Relaxed crystal structures

Ta2Co5Ir (P4/mmm), relaxed in r2SCAN:
{"group": "P4/mmm", "cell": {"a": 3.719, "c": 7.217}, "sites": [["Ta", "1a", 0, 0, 0], ["Ta", "1b", 0, 0, 0.5], ["Ir", "1c", 0.5, 0.5, 0], ["Co", "1d", 0.5, 0.5, 0.5], ["Co", "4i", 0, 0.5, 0.2593]]}

TiWCo6 (P4/mmm), relaxed in r2SCAN:
{"group": "P4/mmm", "cell": {"a": 3.595, "c": 7.046}, "sites": [["W", "1a", 0, 0, 0], ["Ti", "1b", 0, 0, 0.5], ["Co", "1c", 0.5, 0.5, 0], ["Co", "1d", 0.5, 0.5, 0.5], ["Co", "4i", 0, 0.5, 0.248]]}

Ta3Co8Ni (P4/mmm), relaxed in r2SCAN:
{"group": "P4/mmm", "cell": {"a": 3.618, "c": 10.862}, "sites": [["Ta", "1a", 0, 0, 0], ["Ta", "2g", 0, 0, 0.334], ["Ni", "1c", 0.5, 0.5, 0], ["Co", "2h", 0.5, 0.5, 0.3331], ["Co", "4i", 0, 0.5, 0.1652], ["Co", "2e", 0, 0.5, 0.5]]}
